Relaxed surfaces of Ca9Y2O12 (P-3m1)

Miller indices refer to the conventional cell with roughly a = 6.8 Å, c = 8.3 Å. A slab's termination, or an adsorbate's site, needn't be the most stable one. Unless it was free, the lattice is the bulk crystal's, which may come from another functional.

A (01-11) slab (27 Ca, 36 O and 6 Y atoms), relaxed in r2SCAN with the first 23 atoms held:
69
Lattice="6.8131 0 0 -3.4065 10.154 0 0 0 27.5772" pbc="T T F"
Ca 3.407 0.158 12.483
O 1.548 1.562 12.506
O 5.265 1.562 12.506
Ca 0 3.429 12.492
O -1.548 5.295 12.478
O 1.548 5.295 12.478
Ca 3.407 6.699 12.5
Y 0 6.869 12.452
O -1.703 8.506 12.492
O 1.703 8.506 12.492
Y 3.407 10.142 12.531
O 0 6.853 14.66
Ca 1.755 1.82 14.811
Ca 5.058 1.82 14.811
O 0 0.066 14.893
O 3.407 0.066 14.893
O 0 3.46 14.886
Ca -1.703 5.143 14.893
Ca 1.703 5.143 14.893
O 3.407 6.826 14.899
Ca -1.651 8.465 14.974
Ca 1.651 8.465 14.974
O 3.407 3.433 15.125
Ca 3.407 0.023 7.669
Ca 0 3.17 7.71
Y 3.407 3.454 7.711
O -1.696 5.089 7.732
O 1.696 5.089 7.732
Ca 3.407 6.952 7.703
O 1.893 1.899 7.758
O 4.92 1.899 7.758
Y 0 6.685 7.815
O -1.506 8.239 7.773
O 1.506 8.239 7.773
O 3.407 3.446 9.855
Ca -1.753 8.559 10.011
Ca 1.753 8.559 10.011
O 3.407 0.029 10.07
Ca 1.706 1.709 10.088
Ca 5.108 1.709 10.088
O 0 3.388 10.085
O 0 6.765 10.066
O 3.407 6.802 10.079
Ca 1.753 5.036 10.164
Ca 5.06 5.036 10.164
O 0 0.006 10.33
Y 0 0.14 17.283
O 1.694 1.769 17.31
O 5.119 1.769 17.31
Y 3.407 3.436 17.339
Ca 0 3.602 17.289
O 1.852 4.999 17.316
O 4.961 4.999 17.316
Ca 3.407 6.833 17.287
O -1.859 8.724 17.285
O 1.859 8.724 17.285
Ca 0 10.142 17.289
O 0 0.131 19.547
O 3.407 0.087 19.614
O 3.407 3.416 19.621
O 0 3.465 19.626
Ca -1.646 5.234 19.637
Ca 1.646 5.234 19.637
O 3.407 6.859 19.594
Ca -1.649 8.476 19.608
Ca 1.649 8.476 19.608
Ca 1.7 1.776 19.705
Ca 5.114 1.776 19.705
O 0 6.859 19.925

A (01-12) slab (36 Ca, 48 O and 8 Y atoms), relaxed in r2SCAN:
92
Lattice="6.8131 0 0 0 14.4064 0 0 0 28.8381" pbc="T T F"
O 5.307 4.287 7.712
Ca 1.653 11.644 7.794
Y 3.612 3.084 8.173
O 0.141 10.254 8.319
Ca 6.754 2.753 8.367
O 3.256 10.293 8.397
O 1.935 1.74 8.621
Ca 5.117 8.897 8.693
Ca 1.726 8.661 8.825
O 4.934 1.63 8.889
Ca 3.453 0.001 9.41
O 3.429 7.207 9.41
O 0.023 7.261 9.428
Ca 5.18 5.619 9.608
O 1.837 12.63 9.801
O 3.38 3.968 10.092
Ca 1.775 5.646 10.073
O 4.871 12.706 10.125
O 0.058 3.963 10.427
Ca 6.71 11.35 10.37
Y 3.4 11.157 10.485
Ca 1.713 2.439 11.037
O 5.093 9.637 10.98
Ca 5.09 2.478 11.108
O 1.713 9.608 11.068
O 3.371 0.842 11.591
Ca 3.44 7.876 11.648
Y 6.788 8.058 11.556
O 6.803 0.905 11.821
Ca 1.618 13.656 12.048
O 1.543 6.574 12.102
O 5.275 6.574 12.11
Ca 5.133 13.677 12.106
Ca 6.752 4.862 12.702
O 3.352 12.034 12.714
O 6.798 12.052 12.714
O 1.538 3.076 13.361
O 5.236 3.078 13.364
Ca 1.64 10.398 13.356
Ca 5.138 10.403 13.393
O 6.788 8.8 13.647
Ca 3.383 1.744 13.834
Y 6.796 1.617 13.916
O 3.404 8.844 13.873
O 1.68 0.036 14.393
O 5.086 0.056 14.445
Ca 5.102 7.248 14.423
Ca 1.696 7.251 14.415
Y 3.389 12.882 14.922
O 6.81 5.655 14.965
Ca 6.79 12.755 15.004
O 3.381 5.7 15.191
Ca 1.731 4.096 15.445
Ca 5.046 4.101 15.482
O 1.829 11.421 15.474
O 4.944 11.423 15.477
O 3.391 2.447 16.124
O 6.759 2.466 16.124
Ca 3.346 9.637 16.136
Ca 1.726 0.822 16.732
O 1.868 7.925 16.728
O 4.95 7.925 16.736
Ca 5.025 0.843 16.79
O 3.396 13.594 17.017
Ca 0.033 6.623 17.19
O 6.778 13.658 17.247
Y 3.381 6.441 17.282
Ca 1.683 12.022 17.731
O 5.119 4.891 17.77
Ca 5.119 12.061 17.801
O 1.686 4.862 17.859
Y 6.807 3.343 18.353
O 3.464 10.536 18.411
Ca 3.303 3.149 18.468
O 1.464 1.794 18.713
O 6.787 10.531 18.746
Ca 5.182 8.853 18.765
O 5.243 1.869 19.037
Ca 1.773 8.88 19.23
Ca 0.046 0.091 19.428
O 3.43 7.238 19.41
O 0.023 7.292 19.429
O 1.527 12.869 19.949
Ca 5.132 5.838 20.013
Ca 1.711 5.602 20.145
O 5.342 12.759 20.217
O 6.663 4.206 20.441
O 3.547 4.246 20.519
Ca 3.348 11.746 20.471
Y 0.206 11.416 20.665
Ca 5.06 2.855 21.044
O 1.9 10.212 21.126

A (02-21) slab (36 Ca, 48 O and 8 Y atoms), relaxed in r2SCAN with the first 34 atoms held:
92
Lattice="6.8131 0 0 -3.4065 17.5492 0 0 0 26.1908" pbc="T T F"
O 0 2.609 11.139
O -1.548 11.565 11.17
O 1.548 11.565 11.17
Ca 3.407 12.91 11.575
Y 0 13.086 11.576
Ca 1.755 4.165 11.66
Ca 5.058 4.165 11.66
O 0 5.875 12.062
O 3.407 5.875 12.062
O -1.703 14.65 12.062
O 1.703 14.65 12.062
Ca 1.755 7.585 12.464
Ca 5.058 7.585 12.464
Y 3.407 16.213 12.548
Ca 0 16.39 12.548
O 1.548 0.185 12.954
O 5.265 0.185 12.954
O 0 9.141 12.984
O 3.407 9.05 13.207
Ca 0 1.984 13.451
Ca -1.703 10.758 13.451
Ca 1.703 10.758 13.451
O 0 12.467 13.695
O 1.548 3.782 13.948
O 5.265 3.782 13.948
O 3.407 12.375 13.918
Ca 3.407 5.127 14.354
Y 0 5.304 14.354
Ca -1.651 13.932 14.438
Ca 1.651 13.932 14.438
O 1.703 6.867 14.84
O 5.11 6.867 14.84
O 0 15.642 14.84
O 3.407 15.642 14.84
O 0 7.546 7.648
Ca 3.407 0.4 7.982
Ca -1.61 9.005 8.062
Ca 1.61 9.005 8.062
O 3.407 10.495 8.08
O 1.887 1.837 8.413
O 4.926 1.837 8.413
O 0 10.52 8.52
Ca 0 3.108 8.827
Y 3.407 3.417 8.871
Ca -1.76 12.01 8.897
Ca 1.76 12.01 8.897
O 1.712 4.846 9.32
O 5.101 4.846 9.32
O 0 13.735 9.342
O 3.407 13.672 9.334
Y 0 6.467 9.518
Ca -1.748 15.247 9.785
Ca 1.748 15.247 9.785
Ca 3.407 6.549 9.926
O 0 16.924 9.973
O 1.601 7.951 10.094
O 5.212 7.951 10.094
O 3.407 16.8 10.342
Ca 1.688 0.999 10.74
Ca 5.125 0.999 10.74
Ca 0 9.801 10.775
O 3.407 2.684 10.863
Y 3.407 8.445 15.321
Ca -1.648 17.384 15.333
Ca 1.648 17.384 15.333
Ca 0 8.591 15.369
O 0 1.351 15.686
O -1.824 9.92 15.735
O 1.824 9.92 15.735
O 3.407 1.27 16
Ca 1.726 2.993 16.371
Ca 5.087 2.993 16.371
O 0 4.774 16.511
Ca 3.407 11.826 16.472
O 3.407 4.722 16.569
O -1.877 13.627 16.629
O 1.877 13.627 16.629
Ca 0 14.872 17.122
Y 3.407 15.101 17.069
Ca 1.705 6.157 17.185
Ca 5.108 6.157 17.185
O 3.407 7.776 17.505
O -1.702 16.553 17.54
O 1.702 16.553 17.54
O 0 7.894 17.61
Ca -1.804 9.389 17.999
Ca 1.804 9.389 17.999
Y 3.407 0.73 18.136
Ca 0 0.758 18.143
O 1.752 1.99 18.336
O 5.061 1.99 18.336
O 3.407 10.71 18.391

A (0001) slab (36 Ca, 48 O and 8 Y atoms), relaxed in r2SCAN:
92
Lattice="6.8131 0 0 0 11.8006 0 0 0 31.8276" pbc="T T F"
Ca 1.693 8.654 7.928
Ca 3.546 11.754 7.919
Ca 1.578 3.043 7.959
O 3.209 1.84 8.873
O 1.919 10.666 8.92
O 0.124 2.099 9.219
O 1.642 4.721 9.229
O 0.176 7.975 9.16
O 3.273 8.007 9.193
O 4.935 10.901 9.237
O 5.168 4.852 9.357
Ca 5.138 6.92 10
Ca 5.199 1.069 10.327
Ca 6.761 9.919 10.276
Ca 1.653 0.956 10.418
Ca 3.452 3.988 10.36
Y 6.738 3.994 10.442
Ca 1.744 6.752 10.359
Y 3.432 9.787 10.498
O 5.107 8.893 11.72
O 6.808 0.007 11.769
O 1.708 2.9 11.824
O 5.112 2.919 11.789
O 0.029 5.889 11.794
O 3.375 5.886 11.838
O 1.726 8.915 11.786
O 3.384 11.787 11.761
Y 3.4 1.964 13.125
Y 6.808 7.867 13.057
Ca 5.05 4.969 13.233
Ca 3.403 7.79 13.24
Ca 0.005 1.919 13.273
Ca 1.749 4.933 13.261
Ca 1.648 10.835 13.274
Ca 5.158 10.855 13.26
O 1.856 1.06 14.408
O 4.958 1.058 14.399
O 3.415 3.749 14.397
O 1.536 6.99 14.371
O 5.268 6.99 14.365
O 6.798 9.652 14.372
O 3.408 9.835 14.55
O 6.806 3.932 14.552
Ca 1.701 2.944 15.922
Ca 5.107 2.956 15.906
Ca 6.811 5.91 15.894
Ca 1.702 8.844 15.916
Ca 5.108 8.857 15.912
Ca 3.404 11.791 15.933
O 3.4 1.968 17.276
O 0.001 7.866 17.278
O 0.008 2.151 17.431
O 1.551 4.842 17.429
O 5.263 4.841 17.42
O 3.392 8.049 17.455
O 1.862 10.711 17.463
O 4.942 10.711 17.457
Ca 1.644 0.931 18.595
Ca 5.156 0.967 18.567
Ca 3.412 3.981 18.555
Ca 1.751 6.846 18.568
Ca 5.054 6.866 18.553
Ca 6.81 9.91 18.587
Y 6.807 3.937 18.703
Y 3.401 9.834 18.771
O 3.436 0.012 20.033
O 6.782 0.014 19.99
O 1.705 2.981 20.038
O 5.114 3 20.004
O 5.133 8.785 20.041
O 3.402 5.893 20.058
O 6.79 5.914 20.067
O 1.7 8.808 20.108
Y 0.025 7.914 21.329
Y 3.332 1.907 21.385
Ca 5.06 4.945 21.41
Ca 0.045 1.912 21.467
Ca 1.792 4.832 21.501
Ca 5.15 10.948 21.469
Ca 3.354 7.782 21.552
Ca 1.731 10.78 21.828
O 1.761 1.048 22.471
O 5.049 1.179 22.599
O 3.531 3.802 22.609
O 1.529 6.8 22.59
O 6.68 9.694 22.634
O 3.582 9.726 22.667
O 5.325 7.035 22.908
O 6.616 4.06 22.955
Ca 4.985 2.858 23.869
Ca 0.14 5.947 23.909
Ca 5.1 9.047 23.899
